Relaxed surfaces of PrRh4B4 (P42/nmc)

Miller indices refer to the conventional cell with roughly a = 5.4 Å, c = 7.6 Å. A slab's termination, or an adsorbate's site, needn't be the most stable one. Unless it was free, the lattice is the bulk crystal's, which may come from another functional.

A (001) slab (16 B, 4 Pr and 16 Rh atoms), relaxed in RPBE:
36
Lattice="7.6409 0 0 0 7.6409 0 0 0 23.1586" pbc="T T F"
Pr 3.82 1.91 7.907
B 1.348 0.7 8.959
Rh 6.678 0.984 9.025
Rh 0.963 2.836 9.025
B 6.292 3.121 8.959
B 5.031 4.382 8.959
Rh 2.894 4.768 9.025
Rh 4.746 6.693 9.025
B 2.61 7.079 8.959
B 1.223 4.508 10.369
Rh 6.695 4.785 10.371
Rh 0.945 6.676 10.371
B 6.418 6.953 10.369
B 5.07 0.661 10.58
B 2.571 3.16 10.58
Rh 2.874 0.964 10.654
Rh 4.767 2.857 10.654
Pr 0 1.91 11.579
Pr 3.82 5.731 11.579
Rh 0.946 4.784 12.505
Rh 6.695 6.677 12.505
B 6.391 4.481 12.579
B 1.25 6.98 12.579
B 2.598 0.688 12.79
Rh 4.766 0.965 12.788
Rh 2.875 2.856 12.788
B 5.043 3.133 12.79
Rh 0.926 0.948 14.134
Rh 6.715 2.873 14.134
Rh 4.783 4.805 14.134
Rh 2.858 6.657 14.134
B 6.43 0.562 14.199
B 1.211 3.259 14.199
B 2.472 4.52 14.199
B 5.169 6.941 14.199
Pr 0 5.731 15.252

A (001) slab with O added as an adsorbate (16 B, 1 O, 4 Pr and 16 Rh atoms), relaxed in RPBE with the first 19 atoms held:
37
Lattice="7.6409 0 0 0 7.6409 0 0 0 23.1586" pbc="T T F"
Pr 3.82 1.91 6.657
B 1.348 0.7 7.709
B 6.292 3.121 7.709
B 5.031 4.382 7.709
B 2.61 7.079 7.709
Rh 6.678 0.984 7.775
Rh 0.963 2.836 7.775
Rh 2.894 4.768 7.775
Rh 4.746 6.693 7.775
B 1.223 4.508 9.119
Rh 6.695 4.785 9.121
Rh 0.945 6.676 9.121
B 6.418 6.953 9.119
B 5.07 0.661 9.33
B 2.571 3.16 9.33
Rh 2.874 0.964 9.404
Rh 4.767 2.857 9.404
Pr 0 1.91 10.329
Pr 3.82 5.731 10.329
Rh 6.693 6.678 11.25
B 6.416 4.48 11.323
Rh 0.947 4.784 11.328
B 1.251 6.956 11.323
B 2.591 0.71 11.525
Rh 4.758 0.972 11.519
B 5.021 3.14 11.525
Rh 2.867 2.863 11.559
B 6.396 0.575 12.943
Rh 0.894 0.906 12.874
Rh 6.672 2.858 12.859
Rh 4.825 4.836 12.874
Rh 2.873 6.699 12.859
B 5.156 6.975 12.943
B 1.197 3.119 13.059
B 2.611 4.533 13.06
Pr 7.605 5.768 14.014
O 1.787 3.943 14.136

A (001) slab with O added as an adsorbate (16 B, 1 O, 4 Pr and 16 Rh atoms), relaxed in RPBE with the first 19 atoms held:
37
Lattice="7.6409 0 0 0 7.6409 0 0 0 23.1586" pbc="T T F"
Pr 3.82 1.91 6.657
B 1.348 0.7 7.709
B 6.292 3.121 7.709
B 5.031 4.382 7.709
B 2.61 7.079 7.709
Rh 6.678 0.984 7.775
Rh 0.963 2.836 7.775
Rh 2.894 4.768 7.775
Rh 4.746 6.693 7.775
B 1.223 4.508 9.119
Rh 6.695 4.785 9.121
Rh 0.945 6.676 9.121
B 6.418 6.953 9.119
B 5.07 0.661 9.33
B 2.571 3.16 9.33
Rh 2.874 0.964 9.404
Rh 4.767 2.857 9.404
Pr 0 1.91 10.329
Pr 3.82 5.731 10.329
B 6.413 4.495 11.291
Rh 0.957 4.754 11.325
Rh 6.721 6.671 11.273
B 1.255 6.963 11.338
B 2.617 0.7 11.523
Rh 4.781 0.982 11.524
B 5.089 3.112 11.517
Rh 2.891 2.879 11.67
B 1.047 3.024 12.714
Rh 4.917 4.873 12.81
Rh 0.898 0.866 12.881
Rh 6.668 2.791 12.926
Rh 2.971 6.813 12.884
B 6.411 0.584 13.023
B 5.196 7.017 12.965
B 2.681 4.571 13.173
Pr 0.026 5.693 14.07
O 2.17 4.769 14.41

A (001) slab with CO added as an adsorbate (16 B, 1 C, 1 O, 4 Pr and 16 Rh atoms), relaxed in RPBE with the first 19 atoms held:
38
Lattice="7.6409 0 0 0 7.6409 0 0 0 23.1586" pbc="T T F"
Pr 3.82 1.91 6.657
B 1.348 0.7 7.709
B 6.292 3.121 7.709
B 5.031 4.382 7.709
B 2.61 7.079 7.709
Rh 6.678 0.984 7.775
Rh 0.963 2.836 7.775
Rh 2.894 4.768 7.775
Rh 4.746 6.693 7.775
B 1.223 4.508 9.119
Rh 6.695 4.785 9.121
Rh 0.945 6.676 9.121
B 6.418 6.953 9.119
B 5.07 0.661 9.33
B 2.571 3.16 9.33
Rh 2.874 0.964 9.404
Rh 4.767 2.857 9.404
Pr 0 1.91 10.329
Pr 3.82 5.731 10.329
B 6.398 4.488 11.323
Rh 0.964 4.812 11.27
Rh 6.722 6.695 11.27
B 1.265 6.996 11.307
Rh 4.766 0.963 11.535
Rh 2.873 2.856 11.535
B 5.036 3.126 11.54
B 2.584 0.674 11.589
Rh 6.731 2.873 12.847
Rh 4.783 4.821 12.848
B 6.473 0.578 12.947
B 2.487 4.563 12.948
B 1.232 3.285 12.955
B 5.195 6.963 12.954
Rh 0.984 0.994 13.071
Rh 2.903 6.716 13.07
Pr 7.576 5.666 14.072
C 1.866 7.596 14.583
O 1.682 7.413 15.761

A (001) slab with C added as an adsorbate (16 B, 1 C, 4 Pr and 16 Rh atoms), relaxed in RPBE with the first 19 atoms held:
37
Lattice="7.6409 0 0 0 7.6409 0 0 0 23.1586" pbc="T T F"
Pr 3.82 1.91 6.657
B 1.348 0.7 7.709
B 6.292 3.121 7.709
B 5.031 4.382 7.709
B 2.61 7.079 7.709
Rh 6.678 0.984 7.775
Rh 0.963 2.836 7.775
Rh 2.894 4.768 7.775
Rh 4.746 6.693 7.775
B 1.223 4.508 9.119
Rh 6.695 4.785 9.121
Rh 0.945 6.676 9.121
B 6.418 6.953 9.119
B 5.07 0.661 9.33
B 2.571 3.16 9.33
Rh 2.874 0.964 9.404
Rh 4.767 2.857 9.404
Pr 0 1.91 10.329
Pr 3.82 5.731 10.329
Rh 0.983 4.748 11.242
B 6.412 4.469 11.317
Rh 6.73 6.642 11.278
B 1.261 6.96 11.317
B 2.582 0.685 11.514
Rh 4.769 0.961 11.469
B 5.045 3.148 11.514
Rh 2.878 2.852 11.577
Rh 0.821 0.793 12.899
Rh 4.938 4.91 12.899
B 6.376 0.539 12.983
Rh 6.439 2.646 13.015
Rh 3.084 6.932 13.015
B 5.192 6.996 12.983
C 1.797 3.933 13.102
B 0.786 2.89 13.204
B 2.841 4.945 13.204
Pr 0.051 5.68 14.016

A (001) slab with C added as an adsorbate (16 B, 1 C, 4 Pr and 16 Rh atoms), relaxed in RPBE with the first 19 atoms held:
37
Lattice="7.6409 0 0 0 7.6409 0 0 0 23.1586" pbc="T T F"
Pr 3.82 1.91 6.657
B 1.348 0.7 7.709
B 6.292 3.121 7.709
B 5.031 4.382 7.709
B 2.61 7.079 7.709
Rh 6.678 0.984 7.775
Rh 0.963 2.836 7.775
Rh 2.894 4.768 7.775
Rh 4.746 6.693 7.775
B 1.223 4.508 9.119
Rh 6.695 4.785 9.121
Rh 0.945 6.676 9.121
B 6.418 6.953 9.119
B 5.07 0.661 9.33
B 2.571 3.16 9.33
Rh 2.874 0.964 9.404
Rh 4.767 2.857 9.404
Pr 0 1.91 10.329
Pr 3.82 5.731 10.329
Rh 6.64 6.671 11.235
B 6.395 4.473 11.313
Rh 0.921 4.816 11.275
B 1.265 6.953 11.282
B 2.52 0.721 11.54
Rh 4.708 0.958 11.51
Rh 2.933 2.934 11.494
B 5.104 3.115 11.555
Rh 4.771 4.739 12.923
Rh 2.866 6.72 12.899
B 5.015 6.807 12.914
B 6.16 0.338 12.988
Rh 6.947 3.019 12.963
B 1.409 3.474 13.013
B 2.598 4.651 12.962
Rh 1.444 1.39 13.226
C 7.269 1.065 13.61
Pr 0.054 5.969 14.009

A (001) slab with CH3 added as an adsorbate (16 B, 1 C, 3 H, 4 Pr and 16 Rh atoms), relaxed in RPBE with the first 19 atoms held:
40
Lattice="7.6409 0 0 0 7.6409 0 0 0 23.1586" pbc="T T F"
Pr 3.82 1.91 6.657
B 1.348 0.7 7.709
B 6.292 3.121 7.709
B 5.031 4.382 7.709
B 2.61 7.079 7.709
Rh 6.678 0.984 7.775
Rh 0.963 2.836 7.775
Rh 2.894 4.768 7.775
Rh 4.746 6.693 7.775
B 1.223 4.508 9.119
Rh 6.695 4.785 9.121
Rh 0.945 6.676 9.121
B 6.418 6.953 9.119
B 5.07 0.661 9.33
B 2.571 3.16 9.33
Rh 2.874 0.964 9.404
Rh 4.767 2.857 9.404
Pr 0 1.91 10.329
Pr 3.82 5.731 10.329
Rh 6.69 6.673 11.236
B 6.39 4.476 11.318
B 1.235 6.967 11.319
Rh 0.949 4.783 11.404
B 2.602 0.674 11.525
Rh 4.75 0.967 11.524
B 5.034 3.124 11.528
Rh 2.873 2.868 11.592
Rh 0.897 0.894 12.838
B 2.661 4.643 12.755
Rh 6.684 2.847 12.85
Rh 4.837 4.825 12.875
Rh 2.922 6.697 12.906
B 6.387 0.57 12.959
B 5.166 6.978 12.994
B 1.238 3.185 13.198
Pr 7.578 5.853 14.007
C 1.458 3.365 14.858
H 2.263 2.673 15.155
H 1.83 4.347 15.232
H 0.569 3.074 15.444

A (001) slab with CH3 added as an adsorbate (16 B, 1 C, 3 H, 4 Pr and 16 Rh atoms), relaxed in RPBE with the first 19 atoms held:
40
Lattice="7.6409 0 0 0 7.6409 0 0 0 23.1586" pbc="T T F"
Pr 3.82 1.91 6.657
B 1.348 0.7 7.709
B 6.292 3.121 7.709
B 5.031 4.382 7.709
B 2.61 7.079 7.709
Rh 6.678 0.984 7.775
Rh 0.963 2.836 7.775
Rh 2.894 4.768 7.775
Rh 4.746 6.693 7.775
B 1.223 4.508 9.119
Rh 6.695 4.785 9.121
Rh 0.945 6.676 9.121
B 6.418 6.953 9.119
B 5.07 0.661 9.33
B 2.571 3.16 9.33
Rh 2.874 0.964 9.404
Rh 4.767 2.857 9.404
Pr 0 1.91 10.329
Pr 3.82 5.731 10.329
B 6.386 4.476 11.304
Rh 0.944 4.786 11.262
Rh 6.697 6.674 11.263
B 1.255 6.985 11.304
B 2.597 0.686 11.529
Rh 4.766 0.964 11.528
Rh 2.875 2.856 11.528
B 5.044 3.134 11.529
B 6.44 0.587 12.885
Rh 0.925 0.942 12.872
Rh 6.716 2.876 12.872
B 1.201 3.233 12.886
B 2.498 4.529 12.886
Rh 4.789 4.805 12.872
Rh 2.855 6.656 12.872
B 5.143 6.931 12.885
Pr 0.002 5.727 14.243
C 7.633 5.721 16.723
H 7.324 4.734 17.109
H 0.996 5.946 17.122
H 6.93 6.478 17.111

A (001) slab with H added as an adsorbate (16 B, 1 H, 4 Pr and 16 Rh atoms), relaxed in RPBE with the first 19 atoms held:
37
Lattice="7.6409 0 0 0 7.6409 0 0 0 23.1586" pbc="T T F"
Pr 3.82 1.91 6.657
B 1.348 0.7 7.709
B 6.292 3.121 7.709
B 5.031 4.382 7.709
B 2.61 7.079 7.709
Rh 6.678 0.984 7.775
Rh 0.963 2.836 7.775
Rh 2.894 4.768 7.775
Rh 4.746 6.693 7.775
B 1.223 4.508 9.119
Rh 6.695 4.785 9.121
Rh 0.945 6.676 9.121
B 6.418 6.953 9.119
B 5.07 0.661 9.33
B 2.571 3.16 9.33
Rh 2.874 0.964 9.404
Rh 4.767 2.857 9.404
Pr 0 1.91 10.329
Pr 3.82 5.731 10.329
B 6.393 4.486 11.327
Rh 0.943 4.788 11.324
Rh 6.69 6.681 11.252
B 1.245 6.979 11.327
B 2.596 0.685 11.537
Rh 4.756 0.975 11.536
Rh 2.872 2.859 11.533
B 5.046 3.134 11.537
Rh 0.902 0.922 12.868
Rh 6.703 2.855 12.884
Rh 4.809 4.828 12.868
Rh 2.876 6.668 12.884
B 6.396 0.58 12.976
B 1.203 3.206 12.95
B 2.524 4.528 12.95
B 5.151 6.976 12.976
H 1.835 3.895 14.008
Pr 7.575 5.796 13.981

A (001) slab with H added as an adsorbate (16 B, 1 H, 4 Pr and 16 Rh atoms), relaxed in RPBE with the first 19 atoms held:
37
Lattice="7.6409 0 0 0 7.6409 0 0 0 23.1586" pbc="T T F"
Pr 3.82 1.91 6.657
B 1.348 0.7 7.709
B 6.292 3.121 7.709
B 5.031 4.382 7.709
B 2.61 7.079 7.709
Rh 6.678 0.984 7.775
Rh 0.963 2.836 7.775
Rh 2.894 4.768 7.775
Rh 4.746 6.693 7.775
B 1.223 4.508 9.119
Rh 6.695 4.785 9.121
Rh 0.945 6.676 9.121
B 6.418 6.953 9.119
B 5.07 0.661 9.33
B 2.571 3.16 9.33
Rh 2.874 0.964 9.404
Rh 4.767 2.857 9.404
Pr 0 1.91 10.329
Pr 3.82 5.731 10.329
B 6.39 4.489 11.324
Rh 0.941 4.774 11.329
Rh 6.697 6.676 11.255
B 1.247 6.98 11.325
B 2.607 0.685 11.531
Rh 4.768 0.979 11.529
B 5.05 3.131 11.535
Rh 2.866 2.854 11.565
B 1.124 3.132 12.823
Rh 0.91 0.911 12.871
Rh 6.688 2.826 12.903
Rh 4.835 4.839 12.855
Rh 2.905 6.707 12.871
B 6.408 0.574 12.992
B 2.498 4.536 13.026
B 5.167 6.985 12.968
Pr 7.609 5.759 13.989
H 2.101 4.31 14.21

A (001) slab with H added as an adsorbate (16 B, 1 H, 4 Pr and 16 Rh atoms), relaxed in RPBE with the first 19 atoms held:
37
Lattice="7.6409 0 0 0 7.6409 0 0 0 23.1586" pbc="T T F"
Pr 3.82 1.91 6.657
B 1.348 0.7 7.709
B 6.292 3.121 7.709
B 5.031 4.382 7.709
B 2.61 7.079 7.709
Rh 6.678 0.984 7.775
Rh 0.963 2.836 7.775
Rh 2.894 4.768 7.775
Rh 4.746 6.693 7.775
B 1.223 4.508 9.119
Rh 6.695 4.785 9.121
Rh 0.945 6.676 9.121
B 6.418 6.953 9.119
B 5.07 0.661 9.33
B 2.571 3.16 9.33
Rh 2.874 0.964 9.404
Rh 4.767 2.857 9.404
Pr 0 1.91 10.329
Pr 3.82 5.731 10.329
B 6.396 4.485 11.319
Rh 0.954 4.799 11.264
Rh 6.709 6.685 11.264
B 1.257 6.987 11.348
Rh 4.767 0.97 11.536
Rh 2.88 2.856 11.536
B 5.039 3.129 11.538
B 2.596 0.686 11.592
Rh 6.73 2.881 12.844
Rh 4.791 4.82 12.844
B 6.459 0.576 12.942
B 1.229 3.262 12.939
B 2.487 4.549 12.942
B 5.172 6.959 12.939
Rh 0.955 0.989 12.993
Rh 2.899 6.685 12.993
Pr 7.585 5.675 14.035
H 1.686 7.417 14.103

A (001) slab with S added as an adsorbate (16 B, 4 Pr, 16 Rh and 1 S atoms), relaxed in RPBE with the first 19 atoms held:
37
Lattice="7.6409 0 0 0 7.6409 0 0 0 23.1586" pbc="T T F"
Pr 3.82 1.91 6.657
B 1.348 0.7 7.709
B 6.292 3.121 7.709
B 5.031 4.382 7.709
B 2.61 7.079 7.709
Rh 6.678 0.984 7.775
Rh 0.963 2.836 7.775
Rh 2.894 4.768 7.775
Rh 4.746 6.693 7.775
B 1.223 4.508 9.119
Rh 6.695 4.785 9.121
Rh 0.945 6.676 9.121
B 6.418 6.953 9.119
B 5.07 0.661 9.33
B 2.571 3.16 9.33
Rh 2.874 0.964 9.404
Rh 4.767 2.857 9.404
Pr 0 1.91 10.329
Pr 3.82 5.731 10.329
Rh 6.687 6.684 11.243
B 6.409 4.489 11.326
B 1.242 6.963 11.326
Rh 0.942 4.788 11.393
B 2.598 0.692 11.52
Rh 4.75 0.981 11.521
Rh 2.862 2.869 11.545
B 5.039 3.132 11.52
B 6.383 0.589 12.942
Rh 0.89 0.891 12.858
Rh 6.663 2.846 12.873
Rh 4.84 4.841 12.858
Rh 2.885 6.709 12.873
B 5.142 6.989 12.941
B 1.183 3.122 13.01
B 2.609 4.548 13.011
Pr 7.575 5.796 14.049
S 1.929 3.801 14.685

A (001) slab with S added as an adsorbate (16 B, 4 Pr, 16 Rh and 1 S atoms), relaxed in RPBE with the first 19 atoms held:
37
Lattice="7.6409 0 0 0 7.6409 0 0 0 23.1586" pbc="T T F"
Pr 3.82 1.91 6.657
B 1.348 0.7 7.709
B 6.292 3.121 7.709
B 5.031 4.382 7.709
B 2.61 7.079 7.709
Rh 6.678 0.984 7.775
Rh 0.963 2.836 7.775
Rh 2.894 4.768 7.775
Rh 4.746 6.693 7.775
B 1.223 4.508 9.119
Rh 6.695 4.785 9.121
Rh 0.945 6.676 9.121
B 6.418 6.953 9.119
B 5.07 0.661 9.33
B 2.571 3.16 9.33
Rh 2.874 0.964 9.404
Rh 4.767 2.857 9.404
Pr 0 1.91 10.329
Pr 3.82 5.731 10.329
B 6.401 4.463 11.314
Rh 0.933 4.79 11.262
Rh 6.678 6.678 11.332
B 1.251 6.981 11.344
B 2.584 0.689 11.52
Rh 4.773 0.959 11.537
Rh 2.893 2.85 11.541
B 5.035 3.161 11.541
B 5.033 6.834 12.783
B 6.435 0.624 12.901
Rh 1.058 1.115 12.936
Rh 6.798 3.013 12.862
Rh 4.725 4.791 12.925
Rh 2.826 6.661 12.888
B 1.316 3.32 12.955
B 2.527 4.548 13.002
Pr 0.096 5.805 14.068
S 6.943 0.896 14.684

A (001) slab with S added as an adsorbate (16 B, 4 Pr, 16 Rh and 1 S atoms), relaxed in RPBE with the first 19 atoms held:
37
Lattice="7.6409 0 0 0 7.6409 0 0 0 23.1586" pbc="T T F"
Pr 3.82 1.91 6.657
B 1.348 0.7 7.709
B 6.292 3.121 7.709
B 5.031 4.382 7.709
B 2.61 7.079 7.709
Rh 6.678 0.984 7.775
Rh 0.963 2.836 7.775
Rh 2.894 4.768 7.775
Rh 4.746 6.693 7.775
B 1.223 4.508 9.119
Rh 6.695 4.785 9.121
Rh 0.945 6.676 9.121
B 6.418 6.953 9.119
B 5.07 0.661 9.33
B 2.571 3.16 9.33
Rh 2.874 0.964 9.404
Rh 4.767 2.857 9.404
Pr 0 1.91 10.329
Pr 3.82 5.731 10.329
B 6.378 4.468 11.295
Rh 0.952 4.8 11.292
Rh 6.711 6.683 11.292
B 1.277 7.008 11.331
Rh 4.77 0.974 11.54
Rh 2.884 2.859 11.54
B 5.036 3.126 11.534
B 2.557 0.647 11.592
Rh 6.741 2.89 12.845
Rh 4.8 4.831 12.845
B 6.512 0.623 12.854
B 1.228 3.245 12.886
B 2.533 4.602 12.854
B 5.155 6.958 12.886
Rh 1.001 1.004 13.094
Rh 2.914 6.731 13.094
Pr 7.605 5.694 14.148
S 1.768 7.499 15.041
